Relaxed structures from a DFT study of CH3CCHCCH2 adsorbed on Co/Si-terminated CoSi2(110)

They can include metastable forms and reference structures, such as a clean host or a free molecule. Learned potentials proposed many of the starting structures, and made any amorphous part.

A slab (C5Co30H6Si60), relaxed in rev-vdW-DF2 with the first 54 atoms held:
101
Lattice="11.3475 0 0 -3.7825 10.6985 0 0 0 25" pbc="T T F"
Co 0 0 6
Si 6.935 0.446 6
Si 9.456 1.337 6
Co 5.043 1.783 6
Si 0.63 2.229 6
Si 3.152 3.12 6
Co -1.261 3.566 6
Si 5.674 4.012 6
Si 8.195 4.904 6
Co 3.783 5.349 6
Si -0.63 5.795 6
Si 1.891 6.687 6
Co -2.522 7.132 6
Si 4.413 7.578 6
Si 6.935 8.47 6
Co 2.522 8.915 6
Si -1.891 9.361 6
Si 0.63 10.253 6
Si 1.261 0.446 7.891
Co 8.195 0.892 7.891
Si 3.783 1.337 7.891
Si 6.304 2.229 7.891
Co 1.891 2.675 7.891
Si 8.826 3.12 7.891
Si 0 4.012 7.891
Co 6.935 4.458 7.891
Si 2.522 4.904 7.891
Si 5.043 5.795 7.891
Co 0.63 6.241 7.891
Si 7.565 6.687 7.891
Si -1.261 7.578 7.891
Co 5.674 8.024 7.891
Si 1.261 8.47 7.891
Si 3.782 9.361 7.891
Co -0.63 9.807 7.891
Si 6.304 10.253 7.891
Co 0 0 9.783
Si 6.935 0.446 9.783
Si 9.456 1.337 9.783
Co 5.043 1.783 9.783
Si 0.63 2.229 9.783
Si 3.152 3.12 9.783
Co -1.261 3.566 9.783
Si 5.674 4.012 9.783
Si 8.195 4.904 9.783
Co 3.783 5.349 9.783
Si -0.63 5.795 9.783
Si 1.891 6.687 9.783
Co -2.522 7.132 9.783
Si 4.413 7.578 9.783
Si 6.935 8.47 9.783
Co 2.522 8.915 9.783
Si -1.891 9.361 9.783
Si 0.63 10.253 9.783
Si 1.326 0.424 11.601
Co 6.916 4.456 11.588
Co 0.624 6.233 11.615
Co 5.681 7.999 11.62
Si 6.313 10.184 11.622
Co 8.216 0.897 11.715
Si 3.758 1.352 11.661
Si 6.297 2.226 11.715
Si 8.818 3.164 11.719
Si 2.522 4.942 11.69
Si 5.024 5.795 11.701
Si 7.584 6.676 11.694
Si -1.268 7.556 11.688
Si 1.302 8.459 11.702
Si 3.798 9.364 11.688
Co -0.582 9.79 11.674
Co 1.809 2.697 11.764
Si -0.084 4.027 11.774
Si 9.675 1.306 13.331
Co -3.668 10.652 13.41
Co 4.938 1.859 13.514
Si 3.18 3.233 13.479
Si -0.549 5.873 13.545
Si 6.984 8.449 13.51
Si -1.885 9.266 13.52
Si 0.729 10.319 13.528
Si 5.669 4.094 13.553
Si 7.991 4.912 13.555
Co 3.766 5.432 13.569
Si 1.841 6.713 13.562
Co 8.847 7.05 13.59
Si 4.478 7.656 13.553
Co 2.559 8.933 13.552
Si 6.934 0.567 13.652
Si 0.603 2.192 13.684
Co 9.926 3.72 13.766
C 9.064 2.011 14.909
C -0.06 3.11 15.214
C 7.695 1.486 15.258
H 6.985 2.237 15.647
H 1.603 4.466 15.627
C 9.965 2.786 15.672
H 7.81 0.706 16.034
C 0.81 3.915 16.15
H 9.633 3.228 16.624
H 0.213 4.64 16.727
H 1.305 3.235 16.865

A slab (C5Co30H6Si60), relaxed in rev-vdW-DF2 with the first 54 atoms held:
101
Lattice="11.3475 0 0 -3.7825 10.6985 0 0 0 25" pbc="T T F"
Co 0 0 6
Si 6.935 0.446 6
Si 9.456 1.337 6
Co 5.043 1.783 6
Si 0.63 2.229 6
Si 3.152 3.12 6
Co -1.261 3.566 6
Si 5.674 4.012 6
Si 8.195 4.904 6
Co 3.783 5.349 6
Si -0.63 5.795 6
Si 1.891 6.687 6
Co -2.522 7.132 6
Si 4.413 7.578 6
Si 6.935 8.47 6
Co 2.522 8.915 6
Si -1.891 9.361 6
Si 0.63 10.253 6
Si 1.261 0.446 7.891
Co 8.195 0.892 7.891
Si 3.783 1.337 7.891
Si 6.304 2.229 7.891
Co 1.891 2.675 7.891
Si 8.826 3.12 7.891
Si 0 4.012 7.891
Co 6.935 4.458 7.891
Si 2.522 4.904 7.891
Si 5.043 5.795 7.891
Co 0.63 6.241 7.891
Si 7.565 6.687 7.891
Si -1.261 7.578 7.891
Co 5.674 8.024 7.891
Si 1.261 8.47 7.891
Si 3.782 9.361 7.891
Co -0.63 9.807 7.891
Si 6.304 10.253 7.891
Co 0 0 9.783
Si 6.935 0.446 9.783
Si 9.456 1.337 9.783
Co 5.043 1.783 9.783
Si 0.63 2.229 9.783
Si 3.152 3.12 9.783
Co -1.261 3.566 9.783
Si 5.674 4.012 9.783
Si 8.195 4.904 9.783
Co 3.783 5.349 9.783
Si -0.63 5.795 9.783
Si 1.891 6.687 9.783
Co -2.522 7.132 9.783
Si 4.413 7.578 9.783
Si 6.935 8.47 9.783
Co 2.522 8.915 9.783
Si -1.891 9.361 9.783
Si 0.63 10.253 9.783
Co 1.924 2.708 11.628
Si 0.024 4.026 11.647
Co 0.596 6.266 11.605
Co 5.682 7.986 11.641
Co -0.627 9.806 11.613
Si 1.272 0.464 11.68
Co 8.209 0.864 11.677
Si 3.789 1.331 11.675
Si 6.315 2.204 11.66
Si 8.834 3.097 11.658
Si 2.527 4.966 11.733
Si 4.994 5.79 11.732
Si 7.604 6.697 11.728
Si -1.308 7.596 11.733
Si 1.273 8.479 11.694
Si 3.765 9.345 11.682
Si 6.34 10.251 11.682
Co 6.919 4.46 11.788
Si 6.871 0.427 13.501
Si 9.556 1.381 13.476
Co 5.031 1.773 13.525
Si 0.685 2.242 13.549
Si 3.16 3.122 13.51
Co -1.197 3.586 13.49
Si 4.452 7.734 13.541
Si 6.863 8.553 13.503
Si 0.61 10.242 13.545
Si 5.621 3.961 13.61
Si 8.29 4.858 13.568
Si -0.606 5.828 13.551
Si 1.717 6.71 13.564
Co 2.515 8.892 13.586
Si -1.787 9.421 13.562
Co -3.725 10.697 13.569
Co 3.72 5.519 13.694
Co -2.544 7.268 13.705
C 5.361 5.231 15.006
C 7.785 5.976 15.003
C 6.414 6.08 15.405
H 3.155 5.328 15.465
C 8.827 6.698 15.673
C 4.176 5.13 15.942
H -1.602 6.173 15.95
H 4.065 4.112 16.347
H 6.229 6.705 16.293
H 8.544 7.489 16.378
H 4.244 5.869 16.756

A slab (C5Co30H6Si60), relaxed in rev-vdW-DF2 with the first 54 atoms held:
101
Lattice="11.3475 0 0 -3.7825 10.6985 0 0 0 25" pbc="T T F"
Co 0 0 6
Si 6.935 0.446 6
Si 9.456 1.337 6
Co 5.043 1.783 6
Si 0.63 2.229 6
Si 3.152 3.12 6
Co -1.261 3.566 6
Si 5.674 4.012 6
Si 8.195 4.904 6
Co 3.783 5.349 6
Si -0.63 5.795 6
Si 1.891 6.687 6
Co -2.522 7.132 6
Si 4.413 7.578 6
Si 6.935 8.47 6
Co 2.522 8.915 6
Si -1.891 9.361 6
Si 0.63 10.253 6
Si 1.261 0.446 7.891
Co 8.195 0.892 7.891
Si 3.783 1.337 7.891
Si 6.304 2.229 7.891
Co 1.891 2.675 7.891
Si 8.826 3.12 7.891
Si 0 4.012 7.891
Co 6.935 4.458 7.891
Si 2.522 4.904 7.891
Si 5.043 5.795 7.891
Co 0.63 6.241 7.891
Si 7.565 6.687 7.891
Si -1.261 7.578 7.891
Co 5.674 8.024 7.891
Si 1.261 8.47 7.891
Si 3.782 9.361 7.891
Co -0.63 9.807 7.891
Si 6.304 10.253 7.891
Co 0 0 9.783
Si 6.935 0.446 9.783
Si 9.456 1.337 9.783
Co 5.043 1.783 9.783
Si 0.63 2.229 9.783
Si 3.152 3.12 9.783
Co -1.261 3.566 9.783
Si 5.674 4.012 9.783
Si 8.195 4.904 9.783
Co 3.783 5.349 9.783
Si -0.63 5.795 9.783
Si 1.891 6.687 9.783
Co -2.522 7.132 9.783
Si 4.413 7.578 9.783
Si 6.935 8.47 9.783
Co 2.522 8.915 9.783
Si -1.891 9.361 9.783
Si 0.63 10.253 9.783
Co 6.934 4.488 11.647
Co 0.603 6.245 11.626
Co -0.602 9.799 11.579
Si 1.293 0.422 11.682
Si 3.792 1.322 11.674
Si 6.336 2.239 11.665
Co 1.839 2.665 11.734
Si 8.804 3.148 11.652
Si -0.028 4.042 11.665
Si 2.495 4.923 11.665
Si 5.029 5.784 11.664
Si 7.568 6.711 11.686
Si -1.289 7.591 11.691
Co 5.67 8.044 11.697
Si 1.259 8.455 11.672
Si 3.76 9.368 11.669
Co 8.278 0.879 11.761
Si 6.412 10.236 11.767
Si 3.24 3.165 13.39
Si 4.27 7.517 13.368
Si 6.845 0.39 13.455
Co 5.073 1.8 13.516
Co 10.041 3.577 13.504
Si 5.677 4.032 13.521
Si -0.706 5.828 13.528
Co 2.47 8.875 13.525
Si 9.522 1.316 13.634
Si 0.564 2.25 13.616
Si 8.21 4.995 13.556
Co 3.754 5.347 13.557
Si 1.797 6.632 13.561
Co 8.745 7.268 13.585
Si -1.602 9.329 13.591
Si 0.618 10.243 13.555
Si 6.736 8.464 13.708
Co -3.475 10.557 13.673
C 10.093 0.063 14.948
C 0.934 1.279 15.193
H 4.667 9.308 15.169
C 5.763 9.385 15.211
H 3.092 1.432 15.471
C -0.057 0.385 15.66
C 2.16 1.435 16.054
H 6.118 8.978 16.172
H -3.588 10.471 16.538
H 2.12 2.402 16.584
H 2.228 0.631 16.805

A slab (C5Co30H6Si60), relaxed in rev-vdW-DF2 with the first 54 atoms held:
101
Lattice="11.3475 0 0 -3.7825 10.6985 0 0 0 25" pbc="T T F"
Co 0 0 6
Si 6.935 0.446 6
Si 9.456 1.337 6
Co 5.043 1.783 6
Si 0.63 2.229 6
Si 3.152 3.12 6
Co -1.261 3.566 6
Si 5.674 4.012 6
Si 8.195 4.904 6
Co 3.783 5.349 6
Si -0.63 5.795 6
Si 1.891 6.687 6
Co -2.522 7.132 6
Si 4.413 7.578 6
Si 6.935 8.47 6
Co 2.522 8.915 6
Si -1.891 9.361 6
Si 0.63 10.253 6
Si 1.261 0.446 7.891
Co 8.195 0.892 7.891
Si 3.783 1.337 7.891
Si 6.304 2.229 7.891
Co 1.891 2.675 7.891
Si 8.826 3.12 7.891
Si 0 4.012 7.891
Co 6.935 4.458 7.891
Si 2.522 4.904 7.891
Si 5.043 5.795 7.891
Co 0.63 6.241 7.891
Si 7.565 6.687 7.891
Si -1.261 7.578 7.891
Co 5.674 8.024 7.891
Si 1.261 8.47 7.891
Si 3.782 9.361 7.891
Co -0.63 9.807 7.891
Si 6.304 10.253 7.891
Co 0 0 9.783
Si 6.935 0.446 9.783
Si 9.456 1.337 9.783
Co 5.043 1.783 9.783
Si 0.63 2.229 9.783
Si 3.152 3.12 9.783
Co -1.261 3.566 9.783
Si 5.674 4.012 9.783
Si 8.195 4.904 9.783
Co 3.783 5.349 9.783
Si -0.63 5.795 9.783
Si 1.891 6.687 9.783
Co -2.522 7.132 9.783
Si 4.413 7.578 9.783
Si 6.935 8.47 9.783
Co 2.522 8.915 9.783
Si -1.891 9.361 9.783
Si 0.63 10.253 9.783
Co 1.878 2.671 11.619
Co 0.646 6.234 11.601
Si 1.222 0.472 11.699
Co 8.221 0.894 11.732
Si 3.775 1.351 11.684
Si 6.286 2.236 11.688
Si 8.827 3.16 11.661
Si -0.003 4.008 11.68
Co 6.925 4.463 11.658
Si 2.528 4.888 11.691
Si 5.014 5.787 11.692
Si 7.599 6.665 11.672
Si -1.263 7.543 11.687
Co 5.691 8.027 11.716
Si 1.263 8.459 11.68
Si 3.77 9.347 11.686
Co -0.647 9.801 11.665
Si 6.324 10.232 11.687
Si 6.809 0.425 13.442
Si 9.565 1.425 13.468
Co -1.254 3.593 13.541
Si 5.665 4.017 13.506
Si 8.23 4.942 13.512
Si -0.579 5.798 13.504
Si 1.836 6.646 13.549
Si 4.325 7.525 13.501
Si -1.861 9.385 13.466
Si 0.626 10.269 13.519
Co 11.343 0.002 13.639
Co 5.002 1.806 13.572
Si 0.672 2.268 13.593
Si 3.051 3.081 13.57
Co 3.753 5.305 13.572
Co 2.486 8.898 13.555
Co -2.483 7.146 13.656
Si 6.86 8.197 13.652
C 6.961 9.473 15.034
C -2.055 8.491 15.134
H 5.02 10.388 15.063
C 6.088 10.627 15.182
C -3.055 9.482 15.544
H -0.088 7.76 15.721
H 10.07 0.6 16.027
C -1.022 8.122 16.171
H -2.796 10.161 16.37
H -1.411 7.322 16.823
H -0.785 8.988 16.816

A slab (C5Co30H6Si60), relaxed in rev-vdW-DF2 with the first 54 atoms held:
101
Lattice="11.3475 0 0 -3.7825 10.6985 0 0 0 25" pbc="T T F"
Co 0 0 6
Si 6.935 0.446 6
Si 9.456 1.337 6
Co 5.043 1.783 6
Si 0.63 2.229 6
Si 3.152 3.12 6
Co -1.261 3.566 6
Si 5.674 4.012 6
Si 8.195 4.904 6
Co 3.783 5.349 6
Si -0.63 5.795 6
Si 1.891 6.687 6
Co -2.522 7.132 6
Si 4.413 7.578 6
Si 6.935 8.47 6
Co 2.522 8.915 6
Si -1.891 9.361 6
Si 0.63 10.253 6
Si 1.261 0.446 7.891
Co 8.195 0.892 7.891
Si 3.783 1.337 7.891
Si 6.304 2.229 7.891
Co 1.891 2.675 7.891
Si 8.826 3.12 7.891
Si 0 4.012 7.891
Co 6.935 4.458 7.891
Si 2.522 4.904 7.891
Si 5.043 5.795 7.891
Co 0.63 6.241 7.891
Si 7.565 6.687 7.891
Si -1.261 7.578 7.891
Co 5.674 8.024 7.891
Si 1.261 8.47 7.891
Si 3.782 9.361 7.891
Co -0.63 9.807 7.891
Si 6.304 10.253 7.891
Co 0 0 9.783
Si 6.935 0.446 9.783
Si 9.456 1.337 9.783
Co 5.043 1.783 9.783
Si 0.63 2.229 9.783
Si 3.152 3.12 9.783
Co -1.261 3.566 9.783
Si 5.674 4.012 9.783
Si 8.195 4.904 9.783
Co 3.783 5.349 9.783
Si -0.63 5.795 9.783
Si 1.891 6.687 9.783
Co -2.522 7.132 9.783
Si 4.413 7.578 9.783
Si 6.935 8.47 9.783
Co 2.522 8.915 9.783
Si -1.891 9.361 9.783
Si 0.63 10.253 9.783
Si 1.284 0.459 11.647
Co 1.856 2.699 11.605
Co 6.944 4.42 11.64
Co 0.634 6.239 11.613
Co -0.597 9.841 11.629
Si 3.788 1.4 11.733
Si 6.255 2.225 11.731
Si 8.865 3.131 11.728
Si -0.048 4.03 11.733
Si 2.534 4.912 11.694
Si 5.027 5.778 11.682
Si 7.601 6.684 11.683
Si -1.25 7.596 11.68
Co 5.687 7.995 11.676
Si 1.268 8.463 11.674
Si 3.794 9.336 11.66
Si 6.312 10.229 11.658
Co 8.179 0.894 11.788
Co 0.063 0.018 13.491
Si 5.72 4.17 13.544
Si 8.124 4.987 13.504
Si 1.874 6.674 13.545
Si 4.35 7.557 13.502
Si 7.032 8.512 13.475
Co 2.51 8.904 13.524
Si -1.838 9.373 13.548
Si 0.639 10.256 13.509
Si 6.88 0.397 13.608
Si 9.551 1.292 13.568
Si 0.653 2.261 13.551
Si 2.975 3.142 13.564
Co 3.778 5.321 13.587
Si -0.526 5.854 13.562
Co -2.463 7.131 13.569
Co 4.979 1.957 13.694
Co -1.282 3.701 13.704
C 6.622 1.663 15.008
C 9.046 2.41 15.003
C 7.675 2.514 15.406
H 4.418 1.761 15.475
C 10.088 3.131 15.672
C 5.44 1.56 15.947
H -0.341 2.606 15.949
H 5.331 0.541 16.349
H 7.491 3.14 16.293
H 9.805 3.922 16.378
H 5.512 2.295 16.763
